Relaxed crystal structures

Y2CuAl8 (P4/mmm), relaxed in r2SCAN:
{"group": "P4/mmm", "cell": {"a": 4.269, "c": 11.014}, "sites": [["Y", "2g", 0, 0, 0.3102], ["Cu", "1a", 0, 0, 0], ["Al", "2e", 0, 0.5, 0.5], ["Al", "2h", 0.5, 0.5, 0.303], ["Al", "4i", 0, 0.5, 0.1222]]}

NiCuAl (Cmcm), relaxed in r2SCAN:
{"group": "Cmcm", "cell": {"a": 3.075, "b": 11.824, "c": 3.853}, "sites": [["Ni", "4c", 0, 0.0771, 0.25], ["Cu", "4c", 0, 0.7473, 0.25], ["Al", "4c", 0, 0.4135, 0.25]]}

NiCuAl (P-3m1), relaxed in r2SCAN:
{"group": "P-3m1", "cell": {"a": 4.054, "c": 4.947}, "sites": [["Cu", "1a", 0, 0, 0], ["Cu", "1b", 0, 0, 0.5], ["Ni", "2d", "1/3", "2/3", 0.1877], ["Al", "2d", "1/3", "2/3", 0.6944]]}

La2CuAl7 (P4mm), relaxed in r2SCAN:
{"group": "P4mm", "cell": {"a": 4.31, "c": 10.951}, "sites": [["La", "1a", 0, 0, 0], ["La", "1b", 0.5, 0.5, 0.4979], ["Cu", "1a", 0, 0, 0.3736], ["Al", "1a", 0, 0, 0.5945], ["Al", "1b", 0.5, 0.5, 0.115], ["Al", "1b", 0.5, 0.5, 0.8816], ["Al", "2c", 0.5, 0, 0.2594], ["Al", "2c", 0.5, 0, 0.7417]]}

La2CuAl7 (I4/mmm), relaxed in r2SCAN:
{"group": "I4/mmm", "cell": {"a": 6.103, "c": 21.869}, "sites": [["La", "2a", 0, 0, 0], ["La", "2b", 0, 0, 0.5], ["La", "4d", 0, 0.5, 0.25], ["Cu", "4e", 0, 0, 0.1905], ["Al", "4e", 0, 0, 0.3014], ["Al", "8g", 0, 0.5, 0.0584], ["Al", "16m", 0.2427, 0.2427, 0.1294]]}

LaCu4Al6 (P-6m2), relaxed in r2SCAN:
{"group": "P-6m2", "cell": {"a": 7.043, "c": 4.05}, "sites": [["La", "1a", 0, 0, 0], ["Cu", "1c", "1/3", "2/3", 0], ["Cu", "3k", 0.7899, 0.2101, 0.5], ["Al", "3j", 0.5348, 0.4652, 0], ["Al", "3k", 0.2032, 0.7968, 0.5]]}

DyCuAl3 (I4mm), relaxed in r2SCAN:
{"group": "I4mm", "cell": {"a": 4.107, "c": 10.642}, "sites": [["Dy", "2a", 0, 0, 0], ["Cu", "2a", 0, 0, 0.3746], ["Al", "2a", 0, 0, 0.5933], ["Al", "4b", 0, 0.5, 0.2528]]}

DyCuAl3 (I4mm), relaxed in revTPSS:
{"group": "I4mm", "cell": {"a": 4.09, "c": 10.607}, "sites": [["Dy", "2a", 0, 0, 0], ["Cu", "2a", 0, 0, 0.3757], ["Al", "2a", 0, 0, 0.5939], ["Al", "4b", 0, 0.5, 0.2538]]}

Sr2CuAl7 (P-4m2), relaxed in r2SCAN:
{"group": "P-4m2", "cell": {"a": 4.338, "c": 11.341}, "sites": [["Sr", "2g", 0, 0.5, 0.2431], ["Cu", "1a", 0, 0, 0], ["Al", "1b", 0.5, 0.5, 0], ["Al", "1c", 0.5, 0.5, 0.5], ["Al", "1d", 0, 0, 0.5], ["Al", "2g", 0, 0.5, 0.6404], ["Al", "2g", 0, 0.5, 0.8747]]}

Sr2CuAl7 (I4/mmm), relaxed in r2SCAN:
{"group": "I4/mmm", "cell": {"a": 6.083, "c": 22.793}, "sites": [["Sr", "2a", 0, 0, 0], ["Sr", "2b", 0, 0, 0.5], ["Sr", "4d", 0, 0.5, 0.25], ["Cu", "4e", 0, 0, 0.1922], ["Al", "4e", 0, 0, 0.3024], ["Al", "8g", 0, 0.5, 0.0581], ["Al", "16m", 0.2406, 0.2406, 0.1288]]}

LaCu4Al6 (Pbam), relaxed in r2SCAN:
{"group": "Pbam", "cell": {"a": 12.531, "b": 13.964, "c": 4.099}, "sites": [["La", "4g", 0.3378, 0.3112, 0], ["Cu", "4g", 0.0509, 0.4139, 0], ["Cu", "4g", 0.1611, 0.0943, 0], ["Cu", "4h", 0.3567, 0.4818, 0.5], ["Cu", "4h", 0.4632, 0.1806, 0.5], ["Al", "4h", 0.0244, 0.1315, 0.5], ["Al", "4h", 0.1691, 0.3876, 0.5], ["Al", "4h", 0.2458, 0.1574, 0.5], ["Al", "4g", 0.09, 0.2526, 0], ["Al", "4g", 0.3527, 0.0649, 0], ["Al", "2d", 0, 0.5, 0.5], ["Al", "2a", 0, 0, 0]]}
